Relaxed structures: P21/c La2Si2O7(011) on Fm-3m MgSe(100)

1 cell of La2Si2O7(011) on 6 of MgSe(100), with [100] along [001]; the film is strained by +3.6% and +0.5% in the plane and −1.8% along its normal. The learned potential PET-MAD placed the film on the substrate, for up to three pairs of terminations. DFT then relaxed up to 6 Å on each side of the interface, with the rest of the substrate held and the rest of the film rigid, and the same atoms of each slab alone.

The strained slab of P21/c La2Si2O7(011) alone (24 La, 84 O and 24 Si atoms), relaxed in r2SCAN+rVV10:
132
Lattice="3.8544 3.8544 0 -11.5633 11.5633 0 0 0 34.56" pbc="T T F"
La 0.669 2.164 6.966
O 0.582 4.455 7.071
La -6.417 9.066 7.324
O -4.123 11.129 7.348
O -1.569 2.639 7.46
O -11.263 11.599 7.477
O -4.697 7.812 7.625
La -1.893 5.055 8.066
Si 1.312 5.403 8.193
O -6.607 11.263 8.259
O -9.075 13.549 8.339
O -8.63 9.512 8.352
Si -5.091 11.783 8.47
O -4.198 5.4 8.709
Si -8.22 14.882 8.766
Si -4.074 7.012 8.882
O 0.081 6.078 8.979
O -2.466 7.21 9.051
O 2.245 4.481 9.178
La -8.637 11.466 9.679
O -4.638 11.348 10.002
O -7.217 14.61 9.997
O -2.108 4.284 10.104
O -4.863 7.583 10.211
La -0.748 7.645 10.648
O -0.018 3.147 11.198
O -6.928 11.826 11.348
Si -5.301 11.927 11.373
O -9.46 13.003 11.364
Si -1.304 4.115 11.487
O -8.789 9.651 11.624
Si -4.532 7.356 11.788
Si 0.922 2.221 12.133
O -0.849 5.547 12.112
O -4.65 5.755 12.168
O -3.004 7.766 12.2
La -7.428 14.176 12.329
O -2.432 3.483 12.476
O -4.883 11.029 12.648
O -5.652 8.08 12.711
O 0.039 1.169 12.994
O 1.739 3.137 13.227
La -7.073 10.061 13.415
La -3.025 9.889 13.541
La -2.746 5.666 13.874
La 1.3 5.49 13.998
O -7.508 12.408 14.188
O -9.661 10.522 14.414
O -0.124 7.464 14.701
O -0.89 4.52 14.767
O -7.194 8.215 14.939
La -9.908 12.932 15.089
O -2.767 7.787 15.213
O -4.953 5.937 15.277
O -4.947 10.018 15.292
Si -6.686 13.32 15.302
Si -1.235 8.186 15.625
O -0.847 2.036 15.751
Si -0.485 3.603 16.03
Si -4.441 11.422 15.952
O -7.878 14.029 16.134
O 1.133 3.752 16.154
O -5.712 12.405 16.231
La -5.046 7.995 16.715
O -0.946 7.897 17.195
O -3.566 11.177 17.287
O -10.197 12.409 17.277
O -1.256 4.115 17.366
La 2.846 4.026 17.844
O -8.049 11.183 18.334
O -3.334 8.275 18.412
O -5.884 9.561 18.417
Si -1.713 8.415 18.531
Si -9.323 12.164 18.613
O -5.2 6.126 18.807
Si -0.964 3.832 18.937
O -1.094 2.227 19.286
O 0.567 4.236 19.348
Si -7.075 10.261 19.258
O -8.816 13.569 19.27
La -3.856 10.645 19.476
O -10.424 11.516 19.624
O -1.311 7.498 19.796
O -2.08 4.549 19.859
O -7.952 9.202 20.142
O -6.253 11.17 20.375
La -3.501 6.53 20.563
La 0.547 6.358 20.689
La 0.826 2.135 21.022
La -6.692 13.523 21.146
O -3.936 8.877 21.336
O -6.089 6.991 21.562
O 3.448 3.933 21.849
O -8.881 12.553 21.914
O -3.623 4.684 22.087
La -6.336 9.401 22.237
O -1.382 2.406 22.425
O 0.804 4.256 22.361
O -1.375 6.487 22.44
Si -3.114 9.79 22.45
Si 2.334 4.657 22.779
O -8.821 10.072 22.924
Si -0.891 7.899 23.078
O -4.293 10.577 23.206
Si -8.459 11.651 23.183
O -6.833 11.76 23.211
O -2.165 8.875 23.371
La -1.439 4.36 23.948
O 2.646 4.419 24.349
O -0.093 7.703 24.462
O -9.134 12.227 24.545
O -6.55 8.987 24.561
La -5.125 12.115 24.91
O -4.449 7.533 25.339
O 0.273 4.807 25.545
O -2.286 5.929 25.59
Si 1.887 4.996 25.69
Si -5.538 8.693 25.775
O -1.836 2.754 25.85
Si -8.692 11.81 26.087
O -4.668 10.011 26.218
O -8.989 10.219 26.206
Si -3.529 6.622 26.346
O -7.178 12.34 26.295
La -0.307 6.964 26.511
O 2.535 4.181 26.921
O -4.515 5.544 27.075
O -6.354 8.108 27.056
O -9.674 12.45 27.199
La -7.318 14.509 27.302
O -2.809 7.598 27.45
La -2.88 9.868 27.645
